Relaxed structures: P63/mmc Cr2AlC(0001) on P63mc CdS(11-20)

15 cells of Cr2AlC(0001) on 2 of CdS(11-20), with [2-750] along [1-101]; the film is strained by −2.1% and −4.2% in the plane and +1.5% along its normal. The learned potential PET-MAD placed the film on the substrate, for up to three pairs of terminations. DFT then relaxed up to 6 Å on each side of the interface, with the rest of the substrate held and the rest of the film rigid, and the same atoms of each slab alone.

The interface (30 Al, 30 C, 36 Cd, 60 Cr and 36 S atoms), relaxed in r2SCAN+rVV10:
192
Lattice="6.7608 7.1867 0 -6.7608 7.1867 0 0 0 43.2" pbc="T T F"
S 0.743 2.268 6.74
S -2.638 4.917 6.744
S 4.123 4.918 6.744
S 0.743 9.455 6.74
Cd -0.332 4.382 7.358
Cd -3.713 9.989 7.358
Cd 3.048 9.989 7.358
Cd -0.332 11.569 7.358
Cd -0.008 1.165 8.861
Cd -3.39 6.02 8.865
Cd 3.371 6.02 8.865
Cd -0.008 8.352 8.861
S 0.806 5.948 8.961
S -2.574 8.425 8.961
S 4.187 8.425 8.961
S 0.806 13.135 8.961
S 0.809 2.373 10.983
S -2.571 4.813 10.984
S 4.19 4.813 10.984
S 0.809 9.56 10.983
Cd -0.023 4.767 11.054
Cd -3.404 9.604 11.054
Cd 3.357 9.604 11.054
Cd -0.023 11.954 11.054
Cd 0.003 1.198 13.08
Cd -3.378 5.989 13.08
S 0.842 5.989 13.08
Cd 3.383 5.989 13.08
S -2.538 8.384 13.08
Cd 0.003 8.384 13.08
S 4.223 8.384 13.08
S 0.842 13.176 13.08
S 0.842 2.396 15.155
S -2.538 4.791 15.155
Cd 0.003 4.791 15.155
S 4.223 4.791 15.155
Cd -3.378 9.582 15.155
S 0.842 9.582 15.155
Cd 3.383 9.582 15.155
Cd 0.003 11.978 15.155
Cd 0.003 1.198 17.229
Cd -3.378 5.989 17.229
S 0.842 5.989 17.229
Cd 3.383 5.989 17.229
S -2.538 8.384 17.229
Cd 0.003 8.384 17.229
S 4.223 8.384 17.229
S 0.842 13.176 17.229
S 0.804 2.48 19.265
S -2.574 4.766 19.338
Cd -0.036 4.856 19.289
Cd -3.43 9.602 19.264
S 0.797 9.614 19.332
Cd 3.328 9.579 19.259
Cd -0.129 11.983 19.267
S 4.116 4.81 19.388
S 0.774 13.503 21.07
S -2.479 8.237 21.169
S 4.16 8.271 21.263
Cd -0.069 1.559 21.439
Cd -3.523 5.91 21.393
S 0.804 5.854 21.443
Cd 0.083 8.294 21.357
Cd 3.372 5.826 21.65
Cd -0.723 5.376 23.409
Cd 3.37 9.003 23.468
Cd -2.832 9.064 23.461
Cd 0.284 13.394 23.471
S 0.387 2.445 23.835
S -3.723 4.868 23.851
S 4.364 4.901 23.861
S 0.384 8.951 23.868
Cr 0.368 0.945 25.616
Cr -0.893 3.217 25.62
Cr 1.658 3.216 25.637
Cr -4.963 5.643 25.626
Cr -2.381 5.618 25.581
Cr -0.94 8.109 25.617
Cr 1.706 8.11 25.623
Cr 3.091 10.542 25.633
Cr -2.353 10.556 25.637
Cr -1.059 12.838 25.64
Cr 3.138 5.642 25.653
Cr 0.395 5.701 25.746
Cr -3.667 8.073 25.747
Cr 0.375 10.389 25.676
Cr 4.409 8.065 25.752
C -2.304 4.087 26.702
C 3.059 4.083 26.733
C -3.664 6.465 26.747
C -0.984 6.492 26.695
C 1.75 6.505 26.708
C -2.318 8.895 26.718
C 3.068 8.899 26.738
C -0.977 11.269 26.73
C 1.726 11.272 26.731
C 0.373 13.664 26.66
C -0.968 1.686 26.76
C 0.376 4.077 26.755
C 4.415 6.462 26.784
C -5.045 8.873 26.762
C 0.376 8.876 26.793
Cr -2.327 2.509 27.839
Cr -0.984 4.899 27.839
Cr 1.73 4.902 27.848
Cr -5.046 7.26 27.831
Cr -2.316 7.281 27.832
Cr 0.376 7.279 27.845
Cr 5.801 7.267 27.838
Cr -3.679 9.684 27.846
Cr -0.99 9.691 27.85
Cr 0.374 12.095 27.81
Cr 0.374 2.493 27.878
Cr -3.67 4.888 27.859
Cr 4.428 4.879 27.88
Cr 3.069 7.293 27.856
Cr 1.739 9.7 27.857
Al -5.037 5.698 29.947
Al -3.683 8.094 29.945
Al -0.978 8.098 29.949
Al 4.436 8.102 29.949
Al 0.378 0.904 29.956
Al -0.98 3.313 29.955
Al 1.731 3.312 29.955
Al -2.327 5.704 29.951
Al 0.374 5.704 29.954
Al 3.077 5.705 29.958
Al 1.725 8.102 29.955
Al -2.332 10.49 29.961
Al 0.373 10.503 29.952
Al 3.084 10.495 29.958
Al -0.971 12.887 29.951
Cr -2.329 2.494 32.051
Cr 0.375 2.494 32.051
Cr -3.681 4.89 32.051
Cr -0.977 4.89 32.051
Cr 1.728 4.89 32.051
Cr 4.432 4.89 32.051
Cr -5.033 7.285 32.051
Cr -2.329 7.285 32.051
Cr 0.375 7.285 32.051
Cr 3.08 7.285 32.051
Cr 5.784 7.285 32.051
Cr -3.681 9.681 32.051
Cr -0.977 9.681 32.051
Cr 1.728 9.681 32.051
Cr 0.375 12.076 32.051
C -0.978 1.69 33.162
C -2.33 4.085 33.162
C 0.374 4.085 33.162
C 3.079 4.085 33.162
C -3.682 6.481 33.162
C -0.978 6.481 33.162
C 1.727 6.481 33.162
C 4.431 6.481 33.162
C -5.034 8.876 33.162
C -2.33 8.876 33.162
C 0.375 8.876 33.162
C 3.079 8.876 33.162
C -0.978 11.272 33.162
C 1.727 11.272 33.162
C 0.374 13.668 33.162
Cr 0.375 0.884 34.254
Cr -0.977 3.28 34.254
Cr 1.727 3.28 34.254
Cr -5.033 5.675 34.254
Cr -2.329 5.676 34.254
Cr 0.375 5.676 34.254
Cr 3.08 5.676 34.254
Cr -3.681 8.071 34.254
Cr -0.977 8.071 34.254
Cr 1.727 8.071 34.254
Cr 4.432 8.071 34.254
Cr -2.329 10.467 34.254
Cr 0.375 10.467 34.254
Cr 3.079 10.467 34.254
Cr -0.977 12.862 34.254
Al -2.329 2.481 36.433
Al 0.375 2.481 36.433
Al -3.681 4.877 36.433
Al -0.977 4.877 36.433
Al 1.727 4.877 36.433
Al 4.432 4.877 36.433
Al -5.034 7.272 36.433
Al -2.329 7.272 36.433
Al 0.375 7.272 36.433
Al 3.079 7.272 36.433
Al 5.784 7.272 36.433
Al -3.681 9.668 36.433
Al -0.977 9.668 36.433
Al 1.727 9.668 36.433
Al 0.375 12.063 36.433

The strained slab of P63/mmc Cr2AlC(0001) alone (30 Al, 30 C and 60 Cr atoms), relaxed in r2SCAN+rVV10:
120
Lattice="6.7608 7.1867 0 -6.7608 7.1867 0 0 0 24" pbc="T T F"
Cr 0.355 0.874 6.645
Cr -0.997 3.269 6.645
Cr 1.707 3.269 6.645
Cr -5.054 5.665 6.645
Cr -2.349 5.665 6.645
Cr 0.355 5.665 6.645
Cr 3.059 5.665 6.645
Cr -3.702 8.061 6.645
Cr -0.997 8.061 6.645
Cr 1.707 8.061 6.645
Cr 4.411 8.061 6.645
Cr -2.35 10.456 6.645
Cr 0.355 10.456 6.645
Cr 3.059 10.456 6.645
Cr -0.997 12.852 6.645
C -0.997 1.681 7.693
C -2.35 4.077 7.693
C 0.355 4.077 7.693
C 3.059 4.077 7.693
C -3.702 6.472 7.693
C -0.997 6.472 7.693
C 1.707 6.472 7.693
C 4.411 6.472 7.693
C -5.054 8.868 7.693
C -2.35 8.868 7.693
C 0.355 8.868 7.693
C 3.059 8.868 7.693
C -0.997 11.264 7.693
C 1.707 11.264 7.693
C 0.355 13.659 7.693
Cr 0.355 2.486 8.818
Cr -3.702 4.881 8.818
Cr -0.997 4.881 8.818
Cr 1.707 4.881 8.818
Cr 4.411 4.881 8.818
Cr -5.054 7.277 8.818
Cr -2.349 7.277 8.818
Cr 0.355 7.277 8.818
Cr 3.059 7.277 8.818
Cr 5.763 7.277 8.818
Cr -3.702 9.672 8.818
Cr -0.997 9.672 8.818
Cr 1.707 9.672 8.818
Cr 4.411 9.672 8.818
Cr 0.355 12.068 8.818
Al 0.355 0.905 10.919
Al -0.997 3.3 10.919
Al 1.707 3.301 10.919
Al -5.054 5.696 10.919
Al -2.35 5.696 10.919
Al 0.355 5.696 10.919
Al 3.059 5.696 10.919
Al -3.702 8.092 10.919
Al -0.997 8.092 10.919
Al 1.707 8.092 10.919
Al 4.411 8.092 10.919
Al -2.35 10.487 10.919
Al 0.355 10.487 10.919
Al 3.059 10.487 10.919
Al -0.998 12.883 10.919
Cr 0.355 2.488 13.017
Cr -3.702 4.883 13.017
Cr -0.997 4.883 13.017
Cr 1.707 4.883 13.017
Cr 4.411 4.883 13.017
Cr -5.054 7.279 13.017
Cr -2.349 7.279 13.017
Cr 0.355 7.279 13.017
Cr 3.059 7.279 13.017
Cr 5.763 7.279 13.017
Cr -3.702 9.674 13.017
Cr -0.997 9.674 13.017
Cr 1.707 9.674 13.017
Cr 4.411 9.674 13.017
Cr 0.355 12.07 13.017
C -0.998 1.683 14.127
C -2.35 4.079 14.127
C 0.354 4.079 14.127
C 3.058 4.079 14.127
C -3.702 6.475 14.127
C -0.998 6.475 14.127
C 1.706 6.475 14.127
C 4.41 6.475 14.127
C -5.055 8.87 14.127
C -2.35 8.87 14.127
C 0.354 8.87 14.127
C 3.058 8.87 14.127
C -0.998 11.266 14.127
C 1.706 11.266 14.127
C 0.354 13.661 14.127
Cr 0.355 0.878 15.22
Cr -0.998 3.274 15.22
Cr 1.707 3.274 15.22
Cr -5.054 5.669 15.22
Cr -2.35 5.669 15.22
Cr 0.355 5.669 15.22
Cr 3.059 5.669 15.22
Cr -3.702 8.065 15.22
Cr -0.997 8.065 15.22
Cr 1.707 8.065 15.22
Cr 4.411 8.065 15.22
Cr -2.35 10.46 15.22
Cr 0.355 10.46 15.22
Cr 3.059 10.46 15.22
Cr -0.997 12.856 15.22
Al 0.355 2.475 17.398
Al -3.702 4.87 17.398
Al -0.997 4.87 17.398
Al 1.707 4.87 17.398
Al 4.411 4.87 17.398
Al -5.054 7.266 17.398
Al -2.35 7.266 17.398
Al 0.355 7.266 17.398
Al 3.059 7.266 17.398
Al 5.763 7.266 17.398
Al -3.702 9.661 17.398
Al -0.997 9.661 17.398
Al 1.707 9.661 17.398
Al 4.411 9.661 17.398
Al 0.355 12.057 17.398

The interface (30 Al, 30 C, 36 Cd, 60 Cr and 36 S atoms), relaxed in r2SCAN+rVV10:
192
Lattice="6.7608 7.1867 0 -6.7608 7.1867 0 0 0 43.2" pbc="T T F"
S 0.743 2.268 6.72
S -2.638 4.917 6.724
S 4.123 4.918 6.724
S 0.743 9.455 6.72
Cd -0.332 4.382 7.339
Cd -3.713 9.989 7.339
Cd 3.048 9.989 7.339
Cd -0.332 11.569 7.339
Cd -0.008 1.165 8.842
Cd -3.39 6.02 8.845
Cd 3.371 6.02 8.845
Cd -0.008 8.352 8.842
S 0.806 5.948 8.942
S -2.574 8.425 8.942
S 4.187 8.425 8.942
S 0.806 13.135 8.942
S 0.809 2.373 10.963
S -2.571 4.813 10.965
Cd -0.023 4.767 11.035
S 4.19 4.813 10.965
Cd -3.404 9.604 11.035
S 0.809 9.56 10.963
Cd 3.357 9.604 11.035
Cd -0.023 11.954 11.035
Cd 0.003 1.198 13.061
Cd -3.378 5.989 13.061
S 0.842 5.989 13.061
Cd 3.383 5.989 13.061
S -2.538 8.384 13.061
Cd 0.003 8.384 13.061
S 4.223 8.384 13.061
S 0.842 13.176 13.061
S 0.842 2.396 15.135
S -2.538 4.791 15.135
Cd 0.003 4.791 15.135
S 4.223 4.791 15.135
Cd -3.378 9.582 15.135
S 0.842 9.582 15.135
Cd 3.383 9.582 15.135
Cd 0.003 11.978 15.135
Cd 0.003 1.198 17.21
Cd -3.378 5.989 17.21
S 0.842 5.989 17.21
Cd 3.383 5.989 17.21
S -2.538 8.384 17.21
Cd 0.003 8.384 17.21
S 4.223 8.384 17.21
S 0.842 13.176 17.21
Cd -0.035 4.748 19.239
Cd -3.457 9.6 19.219
Cd -0.025 11.947 19.237
S 0.792 2.372 19.323
S -2.558 4.795 19.289
S 4.205 4.769 19.316
S 0.845 9.585 19.28
Cd 3.376 9.602 19.257
S 0.908 6.039 21.211
S -2.534 8.323 21.202
S 4.299 8.288 21.216
S 0.849 13.222 21.248
Cd -3.387 5.948 21.413
Cd 3.419 5.944 21.415
Cd -0.003 8.399 21.357
Cd 0.061 1.242 21.517
S -2.405 4.551 23.272
Cd -3.226 9.198 23.402
Cd 3.525 9.226 23.365
S 0.71 9.653 23.419
S 0.905 2.547 23.503
Cd 0.173 5.327 23.452
Cd 0.364 12.285 23.474
S 4.139 5.189 23.866
Al -2.547 4.385 25.624
Al 1.533 1.925 25.72
Al 4.252 6.794 25.735
Al 0.176 9.123 25.672
Al -1.193 1.874 25.758
Al 2.892 4.392 25.761
Al -3.902 6.826 25.773
Al -1.147 6.814 25.798
Al 1.492 6.763 25.777
Al -1.16 11.602 25.824
Al 0.189 13.976 25.761
Al 0.222 4.428 25.901
Al 2.907 9.097 25.887
Al -2.52 9.191 25.884
Al 1.496 11.651 25.869
Cr 0.191 1.182 27.837
Cr -1.191 3.554 27.758
Cr 1.544 3.554 27.811
Cr -2.527 5.962 27.789
Cr 2.875 5.969 27.81
Cr 5.597 5.97 27.824
Cr 1.513 8.369 27.835
Cr 0.181 10.74 27.815
Cr -2.528 10.779 27.837
Cr 2.894 10.761 27.798
Cr -5.236 5.98 27.87
Cr 0.18 5.981 27.875
Cr 4.239 8.344 27.866
Cr -3.872 8.36 27.859
Cr -1.176 8.368 27.856
C -2.524 2.76 28.923
C 0.175 2.769 28.915
C -3.872 5.162 28.927
C -1.181 5.152 28.914
C 1.534 5.156 28.935
C 4.235 5.173 28.933
C -2.524 7.551 28.945
C 2.874 7.554 28.941
C 5.599 7.556 28.948
C -3.872 9.954 28.947
C -1.175 9.96 28.945
C 1.535 9.955 28.929
C 0.177 12.341 28.943
C -5.229 7.564 28.963
C 0.175 7.563 28.966
Cr -1.17 1.968 30.04
Cr 1.529 1.972 30.05
Cr -2.522 4.349 30.023
Cr 0.172 4.346 30.028
Cr 2.883 4.36 30.04
Cr -3.871 6.745 30.049
Cr -1.181 6.74 30.049
Cr 4.234 6.75 30.042
Cr 2.882 9.151 30.041
Cr -1.173 11.544 30.044
Cr 1.537 11.537 30.04
Cr 1.535 6.748 30.05
Cr -2.522 9.149 30.054
Cr 0.179 9.155 30.052
Cr 0.178 13.935 30.052
Al 0.179 1.148 32.14
Al -1.173 3.544 32.14
Al 1.531 3.544 32.14
Al -5.23 5.939 32.14
Al -2.526 5.939 32.14
Al 0.179 5.939 32.14
Al 2.883 5.939 32.14
Al 5.587 5.939 32.14
Al -3.878 8.335 32.14
Al -1.173 8.335 32.14
Al 1.531 8.335 32.14
Al 4.235 8.335 32.14
Al -2.526 10.731 32.14
Al 0.179 10.731 32.14
Al 2.883 10.731 32.14
Cr -1.17 1.958 34.244
Cr 1.534 1.958 34.244
Cr -2.522 4.354 34.244
Cr 0.182 4.354 34.244
Cr 2.887 4.354 34.244
Cr -3.874 6.75 34.244
Cr -1.17 6.75 34.244
Cr 1.534 6.75 34.244
Cr 4.239 6.75 34.244
Cr -2.522 9.145 34.244
Cr 0.182 9.145 34.244
Cr 2.887 9.145 34.244
Cr -1.17 11.541 34.244
Cr 1.534 11.541 34.244
Cr 0.182 13.936 34.244
C -2.523 2.762 35.377
C 0.181 2.762 35.377
C -3.875 5.157 35.377
C -1.171 5.157 35.377
C 1.533 5.157 35.377
C 4.238 5.157 35.377
C -5.228 7.553 35.377
C -2.523 7.553 35.377
C 0.181 7.553 35.377
C 2.886 7.553 35.377
C 5.59 7.553 35.377
C -3.875 9.948 35.377
C -1.171 9.948 35.377
C 1.533 9.948 35.377
C 0.181 12.344 35.377
Cr 0.181 1.17 36.448
Cr -1.171 3.566 36.448
Cr 1.533 3.566 36.448
Cr -5.227 5.961 36.448
Cr -2.523 5.962 36.448
Cr 0.181 5.962 36.448
Cr 2.886 5.962 36.448
Cr 5.59 5.961 36.448
Cr -3.875 8.357 36.448
Cr -1.171 8.357 36.448
Cr 1.533 8.357 36.448
Cr 4.238 8.357 36.448
Cr -2.523 10.753 36.448
Cr 0.181 10.753 36.448
Cr 2.886 10.753 36.448

The strained slab of P63/mmc Cr2AlC(0001) alone (30 Al, 30 C and 60 Cr atoms), relaxed in r2SCAN+rVV10:
120
Lattice="6.7608 7.1867 0 -6.7608 7.1867 0 0 0 24" pbc="T T F"
Al -1.167 1.961 6.668
Al 1.537 1.961 6.668
Al -2.519 4.356 6.668
Al 0.185 4.356 6.668
Al 2.889 4.356 6.668
Al -3.872 6.752 6.668
Al -1.167 6.752 6.668
Al 1.537 6.752 6.668
Al 4.241 6.752 6.668
Al -2.52 9.147 6.668
Al 0.185 9.147 6.668
Al 2.889 9.147 6.668
Al -1.167 11.543 6.668
Al 1.537 11.543 6.668
Al 0.185 13.939 6.667
Cr 0.185 1.162 8.781
Cr -1.167 3.558 8.781
Cr 1.537 3.558 8.781
Cr -5.224 5.953 8.781
Cr -2.519 5.953 8.781
Cr 0.185 5.953 8.781
Cr 2.889 5.953 8.781
Cr 5.594 5.953 8.781
Cr -3.872 8.349 8.781
Cr -1.167 8.349 8.781
Cr 1.537 8.349 8.781
Cr 4.241 8.349 8.781
Cr -2.519 10.744 8.781
Cr 0.185 10.744 8.781
Cr 2.889 10.744 8.781
C -2.519 2.751 9.889
C 0.185 2.751 9.889
C -3.872 5.146 9.888
C -1.167 5.146 9.888
C 1.537 5.146 9.889
C 4.241 5.146 9.888
C -5.224 7.542 9.888
C -2.519 7.542 9.888
C 0.185 7.542 9.889
C 2.889 7.542 9.889
C 5.594 7.542 9.888
C -3.872 9.937 9.889
C -1.167 9.937 9.889
C 1.537 9.937 9.889
C 0.185 12.333 9.888
Cr -1.167 1.944 10.993
Cr 1.537 1.944 10.993
Cr -2.519 4.34 10.993
Cr 0.185 4.34 10.993
Cr 2.889 4.34 10.993
Cr -3.872 6.735 10.993
Cr -1.167 6.735 10.993
Cr 1.537 6.735 10.993
Cr 4.241 6.735 10.993
Cr -2.519 9.131 10.993
Cr 0.185 9.131 10.993
Cr 2.889 9.131 10.993
Cr -1.167 11.526 10.993
Cr 1.537 11.526 10.993
Cr 0.185 13.922 10.993
Al 0.184 1.133 13.091
Al -1.168 3.528 13.091
Al 1.536 3.528 13.091
Al -5.224 5.924 13.091
Al -2.52 5.924 13.091
Al 0.184 5.924 13.091
Al 2.889 5.924 13.091
Al -3.872 8.319 13.091
Al -1.168 8.319 13.091
Al 1.537 8.319 13.091
Al 4.241 8.319 13.091
Al -2.52 10.715 13.091
Al 0.184 10.715 13.091
Al 2.889 10.715 13.091
Al -1.168 13.111 13.091
Cr -1.164 1.943 15.195
Cr 1.54 1.943 15.195
Cr -2.516 4.338 15.195
Cr 0.188 4.338 15.195
Cr 2.892 4.338 15.195
Cr -3.868 6.734 15.195
Cr -1.164 6.734 15.195
Cr 1.54 6.734 15.195
Cr 4.244 6.734 15.195
Cr -2.516 9.13 15.195
Cr 0.188 9.13 15.195
Cr 2.892 9.13 15.195
Cr -1.164 11.525 15.195
Cr 1.54 11.525 15.195
Cr 0.188 13.921 15.195
C -2.518 2.746 16.328
C 0.187 2.746 16.328
C -3.87 5.142 16.328
C -1.165 5.142 16.328
C 1.539 5.142 16.328
C 4.243 5.142 16.328
C -5.222 7.537 16.328
C -2.518 7.537 16.328
C 0.187 7.537 16.328
C 2.891 7.537 16.328
C 5.595 7.537 16.328
C -3.87 9.933 16.328
C -1.165 9.933 16.328
C 1.539 9.933 16.328
C 0.187 12.328 16.328
Cr 0.187 1.155 17.399
Cr -1.165 3.55 17.399
Cr 1.539 3.55 17.399
Cr -5.222 5.946 17.399
Cr -2.517 5.946 17.399
Cr 0.187 5.946 17.399
Cr 2.891 5.946 17.399
Cr -3.87 8.341 17.399
Cr -1.165 8.341 17.399
Cr 1.539 8.341 17.399
Cr 4.243 8.341 17.399
Cr -2.517 10.737 17.399
Cr 0.187 10.737 17.399
Cr 2.891 10.737 17.399
Cr -1.165 13.133 17.399
